Relaxed surfaces of B3N3C26 (R3m)

Miller indices refer to the conventional cell with roughly a = 9.9 Å, c = 10.1 Å. A slab's termination, or an adsorbate's site, needn't be the most stable one. Unless it was free, the lattice is the bulk crystal's, which may come from another functional.

A (0001) slab (12 B, 104 C and 12 N atoms), relaxed in r2SCAN+D4 with the first 64 atoms held:
128
Lattice="9.8592 0 0 4.9296 8.5383 0 0 0 23.2827" pbc="T T F"
C 0 0 9.945
C 1.231 0.711 9.946
C 8.628 0.711 9.946
C 4.93 7.117 9.946
C 2.449 0.004 9.956
C 7.41 0.004 9.956
C 3.698 0.707 9.963
C 6.162 0.707 9.963
C 1.229 2.119 9.956
C 3.698 2.135 9.961
C 6.161 2.135 9.961
C 8.631 2.119 9.956
C 2.461 2.849 9.963
C 4.93 2.846 9.963
C 7.398 2.849 9.963
C 9.859 2.789 9.96
C 4.93 4.268 9.961
C 7.396 4.27 9.97
B 9.859 4.264 9.981
C 12.322 4.27 9.97
C 3.693 4.982 9.963
C 6.166 4.982 9.963
N 8.605 4.968 9.983
N 11.113 4.968 9.983
C 3.709 6.415 9.956
C 6.15 6.415 9.956
B 8.622 6.406 9.981
B 11.096 6.406 9.981
C 7.345 7.144 9.96
N 9.859 7.14 9.983
C 12.373 7.144 9.96
C 9.859 8.536 9.97
C 0 0 13.318
C 2.468 0.003 13.318
C 7.391 0.003 13.318
C 2.467 1.424 13.325
B 4.93 1.418 13.336
C 7.392 1.424 13.325
C 9.859 1.422 13.316
C 1.236 2.136 13.318
N 3.676 2.122 13.338
N 6.183 2.122 13.338
C 8.623 2.136 13.318
B 3.693 3.56 13.336
B 6.167 3.56 13.336
C 8.638 3.569 13.311
C 11.08 3.569 13.311
N 4.93 4.294 13.338
C 7.444 4.298 13.315
C 9.859 4.271 13.301
C 12.275 4.298 13.315
C 4.93 5.69 13.325
C 7.41 5.697 13.311
C 9.859 5.692 13.3
C 12.309 5.697 13.311
C 3.698 6.399 13.318
C 6.162 6.399 13.318
C 8.628 6.403 13.301
C 11.09 6.403 13.301
C 6.161 7.827 13.316
C 8.631 7.811 13.311
C 11.088 7.811 13.311
C 13.558 7.827 13.316
C 9.859 8.482 13.315
B 1.238 0.715 6.619
C 3.709 0.723 6.595
C 6.15 0.723 6.595
B 8.621 0.715 6.619
C 4.93 1.425 6.586
N 9.859 1.448 6.619
C 2.514 1.451 6.599
C 7.345 1.451 6.599
C 4.93 2.846 6.584
C 9.859 2.844 6.609
C 2.481 2.851 6.595
C 7.379 2.851 6.595
C 3.699 3.557 6.586
C 6.16 3.557 6.586
C 8.627 3.554 6.602
C 11.091 3.554 6.602
C 3.701 4.965 6.595
C 6.158 4.965 6.595
C 8.628 4.981 6.601
C 11.09 4.981 6.601
C 4.93 5.636 6.599
C 7.391 5.695 6.602
C 9.859 5.692 6.604
C 12.327 5.695 6.602
B 4.93 7.109 6.619
C 7.393 7.116 6.609
C 9.859 7.114 6.601
C 12.325 7.116 6.609
N 6.183 7.814 6.619
C 8.623 7.829 6.602
C 11.095 7.829 6.602
N 13.535 7.814 6.619
B 1.237 0.714 16.68
C 3.709 0.722 16.675
C 6.15 0.722 16.675
B 8.622 0.714 16.68
C 4.93 1.425 16.67
N 9.859 1.447 16.687
C 2.514 1.451 16.677
C 7.346 1.451 16.677
C 4.93 2.846 16.67
C 9.859 2.844 16.682
C 2.48 2.851 16.675
C 7.38 2.851 16.675
C 3.699 3.557 16.67
C 6.161 3.557 16.67
C 8.627 3.554 16.679
C 11.091 3.554 16.679
C 3.7 4.965 16.675
C 6.159 4.965 16.675
C 8.628 4.982 16.678
C 11.09 4.982 16.678
C 4.93 5.636 16.677
C 7.391 5.695 16.679
C 9.859 5.692 16.679
C 12.327 5.695 16.679
B 4.93 7.11 16.68
C 7.393 7.116 16.682
C 9.859 7.113 16.678
C 12.326 7.116 16.682
N 6.183 7.815 16.687
C 8.623 7.828 16.679
C 11.095 7.828 16.679
N 13.535 7.815 16.687

A (11-20) slab (9 B, 78 C and 9 N atoms), relaxed in r2SCAN+D4:
96
Lattice="6.6073 0 0 -1.4967 8.6709 0 0 0 27.9758" pbc="T T F"
C 0.72 6.805 6.729
C -0.178 7.652 6.726
C 5.616 1.445 6.813
C 4.715 2.286 6.909
C 6.168 0.602 7.801
C 1.227 6.008 7.834
C -0.87 8.325 7.762
C 3.838 2.637 7.947
N 5.42 4.985 7.888
C 2.487 5.178 8.015
C 2.716 3.541 8.086
B 0.11 4.767 8.149
C 5.449 0.893 9.048
C 0.814 6.903 9.049
C -0.306 7.815 9.002
C 4.276 1.76 9.08
C 1.833 3.203 9.148
N 0.604 3.806 9.138
B 4.7 5.053 9.055
C 3.268 5.541 9.089
C -0.902 8.237 10.232
C 5.986 0.352 10.265
C 3.564 1.863 10.302
C 2.3 2.52 10.31
B -0.169 3.933 10.338
C 2.745 6.075 10.284
C 1.47 6.693 10.275
N 5.252 4.727 10.373
C -0.3 7.852 11.446
C 5.351 0.66 11.513
C 4.115 1.36 11.524
C 1.604 2.708 11.547
C 4.613 5.021 11.543
C 3.395 5.773 11.522
C 0.897 7.136 11.496
C 0.39 3.405 11.59
N 5.936 0.282 12.726
B -0.926 8.234 12.738
C 3.44 1.644 12.758
C 2.197 2.311 12.759
C -0.24 3.778 12.776
C 5.17 4.576 12.766
C 2.754 6.1 12.756
C 1.517 6.813 12.751
B 5.322 0.617 13.988
C 4.021 1.31 13.988
C 1.571 2.653 13.988
C 0.352 3.387 13.988
C 4.559 4.956 13.988
C 3.357 5.724 13.988
C 0.906 7.168 13.988
N -0.302 7.863 13.988
N 5.936 0.282 15.25
C 3.44 1.644 15.218
C 2.197 2.311 15.217
C -0.24 3.778 15.2
C 5.17 4.576 15.21
C 2.754 6.1 15.22
C 1.517 6.813 15.225
B -0.926 8.234 15.238
C 1.604 2.708 16.429
C 0.39 3.405 16.386
C 4.613 5.021 16.432
C 5.351 0.66 16.463
C 4.115 1.36 16.452
C 3.395 5.773 16.454
C 0.897 7.136 16.48
C -0.3 7.852 16.529
B -0.169 3.933 17.638
N 5.252 4.727 17.603
C 5.986 0.352 17.711
C 3.564 1.863 17.673
C 2.3 2.52 17.666
C 2.745 6.075 17.692
C 1.47 6.693 17.7
C -0.902 8.237 17.744
C 1.833 3.203 18.828
N 0.604 3.806 18.838
C 5.449 0.893 18.928
C 4.276 1.76 18.896
B 4.7 5.053 18.921
C 3.268 5.541 18.887
C 0.814 6.903 18.926
C -0.306 7.815 18.974
B 0.11 4.767 19.827
C 2.716 3.541 19.89
C 3.838 2.637 20.028
C 2.487 5.178 19.961
N 5.42 4.985 20.087
C 1.227 6.008 20.142
C 6.168 0.602 20.175
C -0.87 8.325 20.214
C 4.715 2.286 21.067
C 5.616 1.445 21.163
C 0.72 6.805 21.247
C -0.178 7.652 21.249

A (10-14) slab (15 B, 130 C and 15 N atoms), relaxed in r2SCAN+D4 with the first 64 atoms held:
160
Lattice="9.8592 0 0 0 11.8685 0 0 0 24.8652" pbc="T T F"
C 1.229 1.086 10.203
C 3.698 1.1 10.213
C 6.161 1.1 10.213
C 8.631 1.086 10.203
C 0 1.728 10.397
C 2.461 1.784 10.416
C 4.93 1.782 10.416
C 7.398 1.784 10.416
B 0 3.137 10.833
C 2.463 3.146 10.825
C 4.93 3.146 10.815
C 7.396 3.146 10.825
N 1.254 3.812 11.034
C 3.693 3.831 11.019
C 6.166 3.831 11.019
N 8.605 3.812 11.034
B 1.237 5.192 11.439
C 3.709 5.207 11.417
C 6.15 5.207 11.417
B 8.622 5.192 11.439
N 0 5.895 11.648
C 2.514 5.905 11.628
C 4.93 5.883 11.606
C 7.345 5.905 11.628
C 0 7.237 12.031
C 2.48 7.248 12.019
C 4.93 7.247 12.007
C 7.379 7.248 12.019
C 1.232 7.92 12.224
C 3.699 7.928 12.209
C 6.16 7.928 12.209
C 8.627 7.92 12.224
C 1.231 9.29 12.626
C 3.701 9.276 12.616
C 6.158 9.276 12.616
C 8.628 9.29 12.626
C 4.93 9.918 12.81
C 0 9.972 12.83
C 2.468 9.974 12.83
C 7.391 9.974 12.83
C 0 11.336 13.229
C 2.467 11.336 13.239
B 4.93 11.327 13.247
C 7.392 11.336 13.239
N 3.676 0.133 13.448
N 6.183 0.133 13.448
C 1.236 0.153 13.433
C 8.623 0.153 13.433
C 1.221 1.528 13.831
C 8.638 1.528 13.831
B 3.693 1.513 13.852
B 6.167 1.513 13.852
C 0 2.205 14.02
C 2.416 2.226 14.041
C 7.444 2.226 14.041
N 4.93 2.216 14.062
C 0 3.568 14.421
C 2.449 3.57 14.432
C 4.93 3.559 14.445
C 7.41 3.57 14.432
C 1.231 4.25 14.622
C 3.698 4.242 14.638
C 6.162 4.242 14.638
C 8.628 4.25 14.622
B 0.944 0.645 6.657
B 8.915 0.645 6.657
C 3.64 0.691 6.689
C 6.22 0.691 6.689
C 4.93 1.209 6.817
C 2.414 1.258 6.822
C 7.445 1.258 6.822
N 0 1.619 6.877
C 4.93 2.646 7.194
C 2.432 2.685 7.195
C 7.427 2.685 7.195
C 0 2.899 7.236
C 3.681 3.332 7.377
C 6.178 3.332 7.377
C 1.251 3.474 7.404
C 8.609 3.474 7.404
C 3.699 4.717 7.769
C 6.16 4.717 7.769
C 1.25 4.83 7.795
C 8.609 4.83 7.795
C 4.93 5.362 7.955
C 0 5.492 7.987
C 2.49 5.472 7.986
C 7.37 5.472 7.986
C 0 6.848 8.383
C 2.481 6.837 8.387
B 4.93 6.795 8.384
C 7.378 6.837 8.387
C 1.244 7.521 8.583
N 3.688 7.496 8.586
N 6.171 7.496 8.586
C 8.615 7.521 8.583
C 1.224 8.895 8.988
B 3.698 8.879 8.996
B 6.161 8.879 8.996
C 8.635 8.895 8.988
C 0 9.564 9.188
C 2.419 9.588 9.198
N 4.93 9.584 9.209
C 7.44 9.588 9.198
C 0 10.923 9.598
C 2.451 10.928 9.602
C 4.93 10.921 9.606
C 7.409 10.928 9.602
C 1.232 11.605 9.799
C 3.698 11.601 9.806
C 6.161 11.601 9.806
C 8.628 11.605 9.799
C 1.229 5.599 15.029
C 3.699 5.613 15.038
C 6.16 5.613 15.038
C 8.63 5.599 15.029
C 0 6.241 15.22
C 2.463 6.296 15.242
C 4.93 6.292 15.242
C 7.396 6.296 15.242
B 0 7.647 15.667
C 4.93 7.649 15.658
C 2.464 7.652 15.663
C 7.396 7.652 15.663
N 1.254 8.319 15.873
C 3.693 8.332 15.866
C 6.166 8.332 15.866
N 8.605 8.319 15.873
B 1.236 9.697 16.282
C 3.707 9.707 16.273
C 6.152 9.707 16.273
B 8.623 9.697 16.282
N 0 10.4 16.49
C 2.515 10.408 16.481
C 4.93 10.38 16.465
C 7.344 10.408 16.481
C 0 11.748 16.87
C 4.93 11.743 16.86
C 2.484 11.758 16.867
C 7.376 11.758 16.867
C 1.229 0.565 17.059
C 3.703 0.562 17.054
C 6.156 0.562 17.054
C 8.63 0.565 17.059
C 3.71 1.926 17.434
C 6.149 1.926 17.434
C 1.235 1.954 17.431
C 8.624 1.954 17.431
C 0 2.635 17.599
C 2.486 2.611 17.604
C 4.93 2.604 17.619
C 7.373 2.611 17.604
C 2.542 4.043 17.94
C 7.317 4.043 17.94
C 0 4.11 17.945
B 4.93 4.087 17.972
C 1.272 4.618 18.042
C 8.587 4.618 18.042
N 3.66 4.751 18.1
N 6.199 4.751 18.1

A (01-12) slab (9 B, 78 C and 9 N atoms), relaxed in r2SCAN+D4 with the first 32 atoms held:
96
Lattice="6.6073 0 0 0 9.8592 0 0 0 25.4787" pbc="T T F"
C 5.247 1.236 10.925
N 5.245 3.676 10.95
N 5.245 6.183 10.95
C 5.247 8.623 10.925
C 4.631 0 11.287
C 4.638 2.467 11.294
B 4.637 4.93 11.306
C 4.638 7.392 11.294
C 3.407 0 12.011
C 3.409 2.468 12.009
C 3.357 4.93 12.037
C 3.409 7.391 12.009
C 2.794 1.231 12.37
C 2.777 3.701 12.373
C 2.777 6.158 12.373
C 2.794 8.628 12.37
C 1.564 1.232 13.096
C 1.559 3.699 13.08
C 1.559 6.16 13.08
C 1.564 8.627 13.096
C 0.955 2.48 13.447
C 0.946 4.93 13.44
C 0.955 7.379 13.447
C 0.957 0 13.463
N 6.368 0 14.183
C 6.359 2.514 14.161
C 6.329 4.93 14.162
C 6.359 7.345 14.161
C 5.729 3.709 14.527
C 5.729 6.15 14.527
B 5.735 1.237 14.553
B 5.735 8.622 14.553
N 6.064 1.269 6.637
N 6.064 8.59 6.637
C 5.969 3.659 6.764
C 5.969 6.2 6.764
B 5.455 0 6.92
C 5.429 2.387 6.974
C 5.498 4.93 6.976
C 5.429 7.473 6.974
C 4.107 0 7.637
C 4.125 2.444 7.66
C 4.155 4.93 7.676
C 4.125 7.415 7.66
C 3.502 1.219 7.992
C 3.538 3.694 8.004
C 3.538 6.165 8.004
C 3.502 8.64 7.992
C 2.283 1.225 8.712
C 2.294 3.699 8.725
C 2.294 6.16 8.725
C 2.283 8.634 8.712
C 1.675 0 9.081
C 1.694 2.444 9.084
C 1.691 4.93 9.099
C 1.694 7.415 9.084
C 0.465 0 9.819
C 0.499 2.414 9.819
N 0.505 4.93 9.841
C 0.499 7.445 9.819
C 6.477 1.221 10.187
B 6.483 3.693 10.212
B 6.483 6.167 10.212
C 6.477 8.638 10.187
N 4.489 1.243 15.282
C 4.499 3.686 15.258
C 4.499 6.174 15.258
N 4.489 8.616 15.282
C 3.889 2.449 15.621
C 3.893 4.93 15.615
C 3.889 7.411 15.621
B 3.862 0 15.651
C 2.665 2.441 16.346
C 2.686 4.93 16.346
C 2.665 7.419 16.346
C 2.57 0 16.405
C 1.994 1.231 16.749
C 2.097 3.68 16.703
C 2.097 6.179 16.703
C 1.994 8.628 16.749
C 0.747 1.249 17.47
C 0.905 3.68 17.457
C 0.905 6.179 17.457
C 0.747 8.611 17.47
C 0.123 0 17.809
C 0.179 2.498 17.829
C 0.422 4.93 17.818
C 0.179 7.361 17.829
C 5.421 0 18.513
C 5.483 2.518 18.519
N 5.906 4.93 18.533
C 5.483 7.341 18.519
C 4.952 1.293 18.758
C 4.952 8.566 18.758
B 4.958 3.994 18.874
B 4.958 5.865 18.874
